Relaxed structures: amorphous SiO2/HfO2 with an oxide layer of 75% Tb and 25% Po

Each slab has the added oxide between SiO2 below and HfO2 above. Learned potentials melted, quenched and relaxed it. DFT then relaxed only its middle, for up to 12 steps.

A slab (Hf24O109Po2Si24Tb6), relaxed in r2SCAN:
165
Lattice="10.5 0 0 0 10.5 0 0 0 29" pbc="T T F"
O 0.84 8.941 5.046
O 9.098 7.178 5.288
O 3.725 9.862 5.309
O 5.346 7.885 5.365
O 6.382 10.398 5.499
O 1.665 0.791 5.612
O 8.989 4.465 5.55
O 8.192 1.866 5.705
O 4.191 5.452 5.741
Si 2.143 9.735 5.75
O 2.261 3.598 5.777
O 6.791 5.821 5.765
Si 9.937 8.491 5.825
Si 5.168 9.394 5.932
O 8.937 9.77 5.914
Si 8.383 5.905 6.035
Si 7.77 0.373 6.213
Si 5.375 6.476 6.163
Si 1.586 2.216 6.375
Si 9.028 3.075 6.402
O 0.037 2.566 6.581
Si 2.922 4.879 6.569
O 1.899 6.135 6.808
O 2.336 8.826 7.111
O 10.449 7.977 7.279
Si 1.474 7.513 7.587
O 5.347 9.317 7.561
O 8.534 5.994 7.66
O 7.542 0.557 7.809
O 2.355 1.893 7.761
O 5.153 6.781 7.76
O 8.458 3.424 7.9
O 3.437 4.273 7.999
Si 5.214 8.133 8.676
Si 2.932 2.97 8.815
Si 8.52 4.809 8.77
O 6.81 8.017 8.986
O 1.368 7.048 9.155
Si 8.059 0.649 9.364
O 9.436 1.527 9.57
O 9.94 5.041 9.56
O 1.104 0.102 9.707
O 1.437 2.907 9.66
O 7.237 4.972 9.685
Si 0.497 1.621 10.048
O 4.033 2.892 10.007
O 4.345 8.514 9.959
O 6.831 1.378 10.142
Si 0.165 6.418 10.124
O 9.422 7.511 10.075
Si 7.917 8.071 10.11
O 8.217 9.707 10.182
Si 6.928 5.462 11.208
O 7.164 7.13 11.272
Si 1.511 10.418 11.305
O 3.136 10.491 11.283
Si 4.529 3.531 11.443
O 5.384 4.92 11.368
Si 4.256 9.35 11.361
O 0.72 6.219 11.606
Si 6.443 1.151 11.696
O 0.736 1.339 11.686
O 5.635 10.164 11.832
O 5.406 2.328 12.143
O 7.928 4.778 12.213
O 1.045 9.183 12.211
O 3.268 3.881 12.39
O 7.751 1.067 12.608
O 4.027 8.341 12.591
Po 9.191 8.977 12.999
Tb 1.878 7.32 13.255
Tb 9.486 5.024 13.606
O 10.048 7.372 13.848
O 7.378 8.463 13.817
Si 2.778 4.325 13.885
O 1.168 4.548 14.02
Hf 5.379 9.24 14.059
O 3.362 5.783 14.301
O 9.528 2.902 14.446
O 9.493 10.235 14.541
Hf 8.107 1.489 14.606
O 3.797 10.389 14.615
O 6.366 0.325 14.775
O 3.05 3.082 14.899
O 8.031 5.455 15.234
O 6.777 2.851 15.284
O 2.46 8.046 15.314
O 5.331 7.854 15.433
Tb 4.801 1.79 15.505
Tb 0.878 2.719 15.561
Tb 7.623 7.471 15.866
O 1.318 0.611 16.053
Hf 3.759 6.654 16.261
O 5.057 5.211 16.443
Hf 2.892 9.726 16.353
O 8.667 1.014 16.572
Hf 6.9 4.455 16.595
O 9.531 8.144 16.664
Hf 10.124 10.027 16.671
O 4.528 0.308 17.082
O 1.945 5.877 17.474
O 5.631 2.854 17.631
O 0.412 3.548 17.577
O 3.978 8.25 17.638
O 7.229 6.219 17.651
O 1.348 9.171 17.654
O 8.215 3.395 17.842
Hf 7.269 1.602 18.075
O 2.951 3.535 18.107
O 6.988 10.036 18.16
Si 1.638 4.455 18.267
Tb 0.234 7.306 18.439
O 9.81 10.079 18.655
Hf 4.93 9.658 18.769
O 3.243 0.001 19.273
Po 4.58 3.132 19.427
Hf 9.684 3.198 19.402
O 8.74 7.792 19.495
O 8.435 1.488 19.621
Hf 7.422 6.251 19.627
Hf 1.341 10.234 19.56
O 0.892 4.714 19.696
O 5.741 1.315 19.784
Hf 8.136 9.666 19.76
O 5.802 4.816 19.927
O 8.804 4.923 19.869
O 0.6 1.561 20.014
O 6.155 8.436 19.992
O 0.869 8.397 20.124
O 2.057 3.108 21.683
O 7.306 3.119 21.674
O 2.059 6.614 21.681
O 7.309 6.605 21.674
O 2.055 10.11 21.682
O 7.303 10.107 21.673
O 4.779 3.113 21.869
O 10.031 3.113 21.868
O 4.782 6.611 21.867
O 10.034 6.613 21.873
O 4.778 10.113 21.869
O 10.029 10.113 21.868
Hf 0.648 1.362 22.164
Hf 5.895 1.362 22.157
Hf 0.651 4.862 22.165
Hf 5.902 4.862 22.16
Hf 0.65 8.363 22.166
Hf 5.898 8.362 22.156
Hf 3.317 3.11 23.264
Hf 8.564 3.111 23.258
Hf 3.319 6.61 23.262
Hf 8.563 6.609 23.26
Hf 3.313 10.11 23.265
Hf 8.562 10.11 23.257
O 2.022 1.36 23.636
O 7.272 1.363 23.622
O 2.028 4.863 23.634
O 7.275 4.864 23.635
O 2.025 8.363 23.638
O 7.273 8.359 23.626
O 4.465 1.362 23.689
O 9.712 1.361 23.686
O 4.469 4.861 23.687
O 9.716 4.86 23.688
O 4.467 8.36 23.686
O 9.714 8.363 23.69

A slab (Hf24O109Po2Si24Tb6), relaxed in r2SCAN:
165
Lattice="10.5 0 0 0 10.5 0 0 0 29" pbc="T T F"
O 9.739 0.756 5.06
O 1.187 9.284 5.19
O 9.006 8.667 5.388
O 8.738 3.546 5.487
O 8.251 6.157 5.472
Si 10.173 9.781 5.646
O 2.245 6.961 5.847
O 3.973 8.956 5.789
O 6.047 0.08 5.905
Si 9.345 2.083 5.971
O 5.645 2.652 5.997
O 3.972 4.904 5.996
O 6.487 8.022 6.058
Si 2.411 8.58 6.062
Si 8.047 7.609 6.185
Si 8.325 4.835 6.409
O 3.032 2.526 6.514
Si 5.438 9.182 6.465
O 0.265 2.458 6.637
Si 4.377 3.445 6.628
Si 6.451 1.424 6.709
O 8.058 1.578 6.831
Si 2.793 5.747 6.775
O 1.712 4.614 7.247
Si 1.647 2.975 7.269
O 6.914 4.845 7.255
O 10.213 9.863 7.267
O 9.506 5.06 7.521
O 2.159 9.079 7.598
O 8.411 7.379 7.794
O 3.34 6.514 8.088
O 5.422 9.258 8.108
O 5.941 1.275 8.242
O 4.755 3.789 8.188
O 0.404 7.352 8.191
Si 0.667 8.96 8.211
Si 9.608 6.411 8.419
Si 6.05 4.673 8.636
O 1.731 2.239 8.698
Si 5.688 10.448 9.178
O 5.491 6.043 9.296
Si 3.939 6.401 9.555
O 0.701 9.906 9.553
O 7.176 4.161 9.715
O 9.303 5.97 9.912
O 4.322 0.188 9.993
O 6.853 10.126 10.25
Po 0.697 1.278 10.263
O 3.665 7.813 10.293
O 3.248 5.264 10.496
Si 8.126 5.116 10.687
O 2.396 1.353 11.238
O 1.15 8.202 11.277
O 8.957 8.979 11.288
Si 3.766 0.434 11.47
O 7.243 6.115 11.501
O 9.002 4.081 11.601
Si 2.732 8.136 11.588
Si 7.572 9.796 11.707
O 1.063 4.893 11.881
Si 2.634 5.287 12.009
Si 10.37 8.863 12.087
O 3.296 9.532 12.172
O 7.943 0.748 12.424
O 4.65 1.349 12.421
O 0.228 10.429 12.421
Si 10.261 4.226 12.626
O 2.946 6.83 12.567
O 6.714 8.903 12.738
O 0.111 2.705 13.027
O 3.396 4.354 13.049
Tb 6.121 6.526 13.213
O 10.281 7.812 13.321
Tb 6.443 2.237 13.514
Po 2.813 2.417 13.887
O 9.916 5.224 13.865
Hf 9.576 1.039 13.956
O 6.334 4.495 13.961
Si 9.524 6.765 14.337
O 7.946 7.067 14.384
O 9.009 9.748 14.716
O 6.104 0.311 14.895
O 8.194 2.184 14.947
O 4.619 2.649 14.863
O 5.412 7.805 15.022
Hf 7.126 9.054 14.99
O 2.907 0.8 15.291
O 0.399 0.923 15.382
O 1.979 3.413 15.441
O 10.259 6.938 15.751
Tb 5.562 4.443 15.987
Tb 1.608 5.596 16.03
O 2.234 7.902 16.091
Hf 4.657 0.822 16.157
O 3.861 5.765 16.202
Tb 0.37 9.181 16.162
Hf 4.098 7.73 16.526
Hf 1.415 1.941 16.899
O 7.397 8.857 16.915
O 10.124 2.813 17.05
O 5.916 2.348 17.056
Hf 8.227 2.554 17.06
O 7.49 4.583 17.217
O 4.538 9.642 17.242
O 1.497 0.028 17.546
O 3.573 1.842 17.776
O 1.381 4.654 17.877
O 7.996 0.762 18.041
O 4.604 4.175 18.306
O 10.121 9.022 18.258
Si 4.894 2.582 18.372
O 4.274 7.31 18.654
Hf 8.164 9.037 18.713
O 7.929 7.116 18.997
O 0.98 1.983 19.116
O 8.193 3.05 19.112
Hf 7.887 5.178 19.147
Tb 4.44 9.466 19.45
Hf 0.739 10.46 19.38
O 5.601 1.913 19.629
Hf 0.837 3.926 19.581
Hf 4.293 5.594 19.646
Hf 7.584 1.376 19.929
O 6.518 9.954 19.987
O 9.681 4.919 20.088
O 9.315 0.021 20.181
O 2.553 4.845 20.22
O 6.144 5.143 20.179
O 2.496 10.008 20.168
O 0.803 3.404 21.821
O 4.328 3.405 21.824
O 7.816 3.402 21.827
O 0.818 8.655 21.82
O 4.338 8.656 21.817
O 7.828 8.653 21.822
O 0.819 0.682 22.012
O 4.323 0.684 22.011
O 7.822 0.684 22.019
O 0.82 5.93 22.019
O 4.326 5.931 22.02
O 7.822 5.933 22.025
Hf 2.571 4.824 22.304
Hf 6.074 4.818 22.313
Hf 9.568 4.818 22.31
Hf 2.572 10.073 22.297
Hf 6.074 10.069 22.301
Hf 9.57 10.068 22.303
Hf 0.815 2.156 23.404
Hf 4.32 2.154 23.405
Hf 7.818 2.155 23.412
Hf 0.824 7.407 23.405
Hf 4.329 7.409 23.405
Hf 7.826 7.409 23.412
O 2.569 1.014 23.822
O 6.065 1.009 23.828
O 9.57 1.009 23.83
O 2.562 3.454 23.771
O 6.067 3.452 23.79
O 9.561 3.452 23.788
O 2.575 6.267 23.828
O 6.073 6.264 23.837
O 9.577 6.262 23.834
O 2.579 8.707 23.768
O 6.079 8.706 23.78
O 9.574 8.705 23.782

A slab (Hf24O109Po2Si24Tb6), relaxed in r2SCAN:
165
Lattice="10.5 0 0 0 10.5 0 0 0 29" pbc="T T F"
O 0.157 7.94 5.13
O 8.508 2.124 5.162
O 2.84 7.321 5.212
O 8 7.351 5.173
O 0.565 1.267 5.317
O 2.162 9.77 5.326
O 5.884 2.443 5.402
O 5.411 6.386 5.377
O 3.276 1.653 5.533
O 7.429 4.682 5.53
O 9.048 9.944 5.528
Si 1.643 8.293 5.709
Si 9.534 1 5.795
Si 7.337 3.072 5.836
Si 6.974 6.236 5.849
Si 9.2 8.319 5.779
Si 1.981 0.748 5.942
Si 3.934 6.487 6.071
O 3.195 5.057 6.296
Si 4.66 1.943 6.351
O 4.979 0.571 7.167
O 1.437 8.235 7.306
O 9.583 1.3 7.399
O 7.467 2.858 7.444
O 4.41 3.12 7.441
O 7.012 6.582 7.45
O 9.196 7.953 7.382
O 4.149 7.168 7.513
O 1.915 0.639 7.587
Si 3.121 4.091 7.584
O 1.792 3.168 7.716
O 7.395 0.229 8.014
Si 8.22 1.629 8.202
Si 5.835 0.018 8.42
Si 8.152 7.243 8.41
Si 1.863 1.843 8.679
O 5.385 9.026 8.83
Si 1.437 7.964 8.907
O 3.184 4.936 8.958
O 8.962 6.018 9.027
Si 4.401 7.747 8.975
O 0.838 6.533 9.301
O 2.944 8.181 9.51
O 3.187 1.929 9.623
O 5.597 1.029 9.683
O 0.634 1.763 9.692
O 8.326 2.008 9.727
O 7.71 8.102 9.764
O 0.589 9.08 9.764
O 4.968 6.538 9.95
O 5.216 3.75 10.053
Si 4.271 5.077 10.133
Si 10.142 5.812 10.227
Si 4.65 2.173 10.319
O 9.627 4.234 10.368
Si 8.684 3.08 10.858
Si 0.744 1.823 11.299
Si 8.319 8.008 11.289
Si 0.31 9.394 11.308
O 9.396 6.798 11.372
O 0.911 5.396 11.469
O 9.17 9.431 11.547
O 3.571 4.901 11.624
O 0.964 0.311 11.808
O 9.734 2.163 11.808
O 1.795 2.892 11.834
O 4.647 2.154 11.914
O 7.474 3.233 11.879
Si 2.042 4.488 12.121
O 0.894 8.412 12.471
O 7.357 7.864 12.59
Hf 5.579 3.664 12.93
O 6.405 5.497 13.226
Tb 8.367 1.705 13.514
O 1.909 4.633 13.733
Si 7.027 6.833 13.877
Po 10.331 5.529 14.058
O 6.523 2.447 14.178
O 9.329 3.589 14.266
Po 0.375 9.219 14.309
O 4.514 3.989 14.594
O 8.477 6.409 14.683
O 2.161 9.844 14.667
O 9.934 1.027 14.881
O 0.676 7.337 15.069
O 6.347 7.528 15.147
Tb 2.756 4.135 15.849
O 0.375 4.815 15.926
Hf 10.027 2.734 15.962
Tb 6.103 3.438 16.085
Tb 2.916 0.182 16.485
O 1.428 2.128 16.575
O 8.132 2.282 16.571
O 3.189 6.119 16.584
O 4.405 2.051 16.706
Tb 7.776 6.981 16.914
O 6.093 5.474 17.302
Tb 1.185 7.168 17.317
O 3.92 9.074 17.518
Hf 4.57 7.092 17.706
O 9.623 7.972 17.683
O 1.355 9.474 17.724
O 6.353 8.104 18.039
O 9.943 3.292 18.073
O 2.864 3.692 18.236
O 6.386 3.12 18.277
O 8.086 10.354 18.349
Hf 8.123 1.828 18.536
Hf 1.219 2.175 18.636
Hf 4.56 2.109 18.72
O 2.865 0.897 18.898
O 2.833 7.203 18.908
O 10.19 0.962 19.042
O 0.872 5.704 19.02
O 8.197 5.684 19
Hf 9.847 9.394 19.094
O 5.994 0.867 19.232
Hf 6.417 4.767 19.427
O 4.747 5.901 19.435
Hf 2.8 9.235 19.383
Hf 6.524 9.445 19.517
Hf 9.797 4.669 19.623
Hf 2.819 5.119 19.662
O 8.173 3.269 20.093
O 4.607 3.506 20.142
O 8.242 8.597 20.147
O 1.003 8.696 20.129
O 4.66 8.788 20.11
O 1.139 3.458 20.158
O 2.887 4.647 21.745
O 9.885 4.648 21.74
O 6.384 4.654 21.742
O 2.888 9.896 21.744
O 6.385 9.903 21.74
O 9.882 9.899 21.741
O 2.885 2.118 21.936
O 6.384 2.126 21.935
O 9.886 2.121 21.936
O 2.884 7.368 21.938
O 6.385 7.376 21.941
O 9.885 7.371 21.931
Hf 1.136 3.235 22.226
Hf 4.634 3.239 22.226
Hf 8.135 3.239 22.223
Hf 1.135 8.484 22.223
Hf 4.633 8.488 22.228
Hf 8.136 8.489 22.224
Hf 2.884 0.649 23.328
Hf 9.883 0.65 23.326
Hf 6.384 0.653 23.325
Hf 2.884 5.899 23.329
Hf 6.384 5.902 23.329
Hf 9.884 5.901 23.323
O 8.133 1.8 23.75
O 1.135 4.605 23.697
O 4.636 4.606 23.701
O 8.135 4.607 23.697
O 1.133 9.855 23.695
O 4.636 9.857 23.701
O 8.135 9.857 23.699
O 1.134 1.796 23.755
O 4.634 1.798 23.752
O 1.132 7.047 23.752
O 4.632 7.048 23.756
O 8.138 7.049 23.751

A slab (Hf24O109Po2Si24Tb6), relaxed in r2SCAN:
165
Lattice="10.5 0 0 0 10.5 0 0 0 30" pbc="T T F"
O 2.934 7.616 5.363
O 2.021 5.082 5.516
O 2.283 10.496 5.731
O 10.009 3.853 5.882
O 4.697 5.555 5.921
Si 3.159 6.142 6.047
O 1.854 2.555 6.136
O 7.084 4.106 6.137
Si 2.674 8.983 6.245
Si 1.091 3.98 6.315
O 6.705 0.15 6.495
Si 2.622 1.268 6.715
O 4.266 1.364 6.702
Si 8.585 3.684 6.728
O 9.384 10.019 6.691
Si 6.032 5.204 6.811
O 4.204 9.258 6.822
Si 5.177 0.056 7.101
O 8.49 2.088 7.072
O 6.965 6.523 7.064
O 1.292 8.655 7.076
Si 8.154 0.487 7.222
O 9.471 7.399 7.295
Si 10.236 8.835 7.487
O 2.877 6.383 7.634
O 1.141 4.42 7.881
O 8.774 4.814 7.908
Si 8.352 6.4 7.927
O 2.164 1.002 8.274
O 5.543 4.683 8.284
Si 2.068 5.465 8.697
O 5.476 10.496 8.664
O 8.065 0.122 8.801
O 10.206 9.215 9.068
O 8.094 6.735 9.475
O 3.228 4.727 9.578
O 1.076 6.382 9.559
Si 4.843 4.779 9.737
Si 2.233 1.27 9.914
Si 9.067 10.063 9.938
Si 5.128 0.448 10.139
O 3.84 1.415 10.209
O 1.335 2.423 10.519
O 5.204 6.131 10.585
O 5.445 3.611 10.667
O 6.384 1.205 10.817
O 8.191 8.991 10.825
O 1.892 10.402 10.799
O 9.614 0.635 10.947
Si 8.373 7.405 10.899
O 4.855 9.536 10.898
O 8.111 3.279 11.125
Si 0.895 6.721 11.11
Si 6.643 2.727 11.298
O 9.863 7.093 11.453
O 1.891 7.916 11.524
Tb 10.029 2.544 11.803
O 1.317 5.433 11.963
O 7.341 6.814 11.995
Si 1.912 9.424 12.041
Si 5.793 6.386 12.063
Si 4.873 9.228 12.464
O 4.904 7.601 12.722
O 6.356 2.589 12.963
O 3.315 9.613 12.977
O 5.636 5.176 13.118
O 0.868 9.641 13.285
O 6.001 9.931 13.277
Si 1.098 5.346 13.585
O 0.035 4.111 13.692
O 9.377 1.576 13.865
Si 5.855 3.803 13.958
O 0.676 6.843 14.141
Tb 7.405 0.746 14.177
O 2.602 5.075 14.233
O 4.495 3.379 14.676
Hf 10.199 8.561 14.719
O 8.256 9.058 14.838
Tb 2.299 0.155 14.925
O 7.031 3.901 15.072
Po 3.669 7.193 15.08
O 4.369 0.464 15.309
Tb 10.221 2.84 15.465
O 1.879 2.213 15.559
O 5.524 7.043 15.803
Hf 2.99 3.865 15.88
O 0.423 9.951 15.915
O 0.948 4.59 16.193
O 2.887 8.679 16.166
O 6.644 1.272 16.361
O 10.068 7.483 16.482
Si 5.242 0.505 16.605
O 3.081 5.957 16.692
Po 7.203 8.131 16.732
Hf 6.93 3.608 17.042
O 8.705 2.48 17.172
O 5.647 9.473 17.157
O 4.787 3.873 17.277
Hf 0.879 6.165 17.311
O 8.326 9.767 17.453
O 7.836 5.237 17.642
O 4.38 0.996 17.923
Tb 10.474 9.405 18.056
Hf 7.952 1 18.387
Tb 3.53 9.283 18.405
O 1.8 0.189 18.635
O 2.642 4.018 18.602
O 2.176 7.336 18.599
O 0.088 4.876 18.687
Hf 3.864 5.8 18.705
O 6.555 2.46 18.762
O 4.92 7.458 18.868
Hf 4.375 2.739 19.043
O 10.207 7.38 18.994
O 7.525 7.581 19.011
Hf 8.803 5.946 19.201
O 9.658 0.655 19.322
O 5.171 4.6 19.744
O 6.792 10.285 19.974
Hf 1.273 4.101 20.272
Hf 1.013 0.773 20.407
Hf 6.119 8.19 20.365
O 0.788 9.263 20.446
O 2.615 2.38 20.508
O 2.805 5.831 20.532
Hf 1.208 7.385 20.465
O 3.95 9.114 20.627
O 8.024 5.211 20.84
O 5.089 2.256 20.904
O 0.017 2.6 20.893
O 0.081 5.769 21.02
Hf 6.257 4.422 21.452
Hf 6.341 0.816 21.635
O 5.478 6.506 21.585
O 7.365 2.712 21.835
O 7.882 7.777 21.856
O 2.338 0.45 22.194
O 5.865 9.142 22.196
O 10.349 0.425 22.318
O 1.973 4.306 22.32
O 2.192 7.566 22.334
Hf 3.55 2.314 22.456
Hf 9.155 2.171 22.608
O 4.598 4.132 22.609
Hf 3.492 5.926 22.634
Hf 9.188 5.994 22.574
O 10.235 7.784 22.572
Hf 3.781 9.35 22.643
O 9.844 4.09 22.813
O 4.776 0.774 22.881
O 7.848 0.587 22.977
Hf 8.851 9.293 22.979
O 7.279 5.506 23.354
Hf 6.406 7.37 23.433
O 4.41 7.517 23.694
Hf 1.156 0.523 23.907
Hf 0.981 4.138 24.014
Hf 1.095 7.676 24.033
O 2.369 2.355 24.119
O 10.364 2.173 24.301
O 2.361 5.781 24.342
O 2.45 9.402 24.273
O 10.385 5.964 24.354
O 7.681 8.497 24.384
O 10.422 9.434 24.458

A slab (Hf24O109Po2Si24Tb6), relaxed in r2SCAN:
165
Lattice="10.5 0 0 0 10.5 0 0 0 29" pbc="T T F"
O 0.076 7.246 5.112
O 2.615 6.814 5.287
O 7.717 6.801 5.641
O 3.907 4.44 5.692
O 5.443 2.107 5.778
O 6.523 4.466 5.829
O 1.752 9.341 5.753
O 3.986 0.092 5.938
O 5.176 6.732 5.93
Si 1.427 7.761 5.863
Si 9.23 7.217 6.041
Si 3.738 6.014 6.12
O 6.92 10.473 6.124
O 9.103 8.836 6.226
Si 5.208 3.607 6.255
Si 6.545 5.991 6.397
Si 5.449 0.635 6.458
Si 2.524 10.424 6.685
O 1.488 1.186 6.911
Si 8.323 10.082 6.894
O 9.348 0.839 7.096
O 10.342 3.313 7.125
O 9.539 5.99 7.085
O 1.266 7.563 7.48
Si 0.108 1.765 7.606
O 3.376 6.123 7.705
O 5.057 3.62 7.872
Si 10.142 4.735 7.905
O 6.45 5.825 8.047
O 5.37 0.556 8.077
O 2.964 9.984 8.204
O 7.96 9.428 8.321
O 1.083 5.178 8.516
Si 2.001 6.512 8.476
Si 5.653 4.68 8.935
Si 4.172 0.146 9.083
O 9.161 4.45 9.147
O 0.297 1.762 9.209
O 3.692 1.521 9.837
O 6.719 3.891 9.874
O 2.231 7.196 9.882
Si 8.312 9.143 9.883
O 4.634 5.314 10.012
O 8.775 7.673 10.247
O 9.459 10.253 10.19
Si 8.262 3.869 10.34
O 4.663 9.636 10.262
Si 9.875 1.266 10.434
O 8.646 2.304 10.631
O 7.139 9.53 10.979
Si 4.127 1.83 11.37
Si 2.247 7.02 11.465
Si 5.704 10.03 11.468
O 5.601 1.159 11.6
Si 4.328 4.966 11.564
O 8.525 4.668 11.72
O 0.188 1.212 11.84
O 4.231 3.379 11.778
O 2.87 5.582 11.877
Tb 9.075 6.869 12.244
O 0.814 7.154 12.197
O 2.963 8.264 12.197
O 3.045 1.165 12.362
O 5.375 5.598 12.598
O 10.065 9.19 13.049
O 5.402 9.503 12.981
Si 10.223 0.3 13.122
Hf 1.581 8.575 13.58
O 9.029 1.145 13.777
Tb 8.921 3.626 13.754
O 10.047 5.49 13.776
O 7.358 6.889 13.775
O 1.242 0.179 13.896
Si 6.233 5.711 13.976
Po 2.582 1.776 14.305
O 6.951 4.312 14.346
Si 4.769 9.669 14.474
O 3.502 8.684 14.72
O 4.218 0.708 14.813
O 0.453 3.466 15.076
O 1.49 7.311 15.122
O 5.268 6.304 15.222
Hf 0.428 5.602 15.537
Tb 7.721 0.646 15.626
O 5.95 9.488 15.578
Tb 7.579 7.533 15.988
O 1.471 1.319 16.09
O 2.382 5.143 16.136
Hf 3.474 6.872 16.057
O 8.763 9.438 16.115
O 9.102 2.27 16.179
O 9.066 5.951 16.188
Si 0.213 2.369 16.33
O 3.583 8.309 17.48
O 0.524 3.214 17.697
O 7.296 0.599 17.849
O 6.999 3.289 17.932
O 0.504 5.815 17.888
O 6.985 5.88 17.919
O 0.083 8.494 17.921
O 3.696 0.633 17.984
O 10.463 0.67 18.006
O 3.8 3.337 17.983
Po 8.752 4.535 18.048
O 3.882 5.895 17.961
O 7.269 8.456 17.98
Tb 1.861 9.892 18.02
Tb 5.395 9.772 18.058
Hf 2.125 4.529 18.273
Hf 8.977 9.678 18.311
Hf 5.422 4.438 18.485
Hf 0.251 7.179 19.446
Hf 7.186 1.824 19.522
Hf 3.697 1.866 19.53
Hf 0.236 1.897 19.575
O 8.985 2.995 19.582
Hf 3.663 7.214 19.558
Hf 7.148 7.188 19.568
O 1.945 3.066 19.723
O 1.981 8.285 19.652
O 5.362 8.255 19.678
O 8.897 5.729 19.816
O 8.955 8.238 19.824
O 5.457 3.029 19.902
O 2.058 5.731 19.948
O 1.902 0.546 19.965
O 5.508 0.526 19.952
O 8.871 0.473 20.006
O 5.458 5.736 20.033
O 0.205 6.877 21.637
O 3.688 6.877 21.638
O 7.198 6.871 21.635
O 0.202 1.629 21.656
O 3.693 1.629 21.655
O 7.199 1.625 21.653
O 0.2 4.347 21.849
O 3.7 4.348 21.849
O 7.2 4.342 21.839
O 0.203 9.601 21.839
O 3.699 9.601 21.839
O 7.2 9.597 21.832
Hf 1.95 0.22 22.136
Hf 5.451 0.215 22.131
Hf 8.952 0.214 22.132
Hf 1.95 5.464 22.127
Hf 5.451 5.459 22.122
Hf 8.95 5.458 22.122
Hf 0.2 2.877 23.243
Hf 3.7 2.878 23.242
Hf 7.2 2.875 23.239
Hf 0.202 8.124 23.223
Hf 3.698 8.126 23.224
Hf 7.201 8.123 23.218
O 1.949 1.582 23.618
O 5.45 1.579 23.609
O 8.95 1.577 23.611
O 1.949 6.832 23.602
O 5.448 6.83 23.589
O 8.951 6.827 23.59
O 8.949 9.268 23.648
O 1.95 4.027 23.662
O 5.453 4.024 23.661
O 8.947 4.022 23.66
O 1.95 9.274 23.655
O 5.452 9.27 23.65
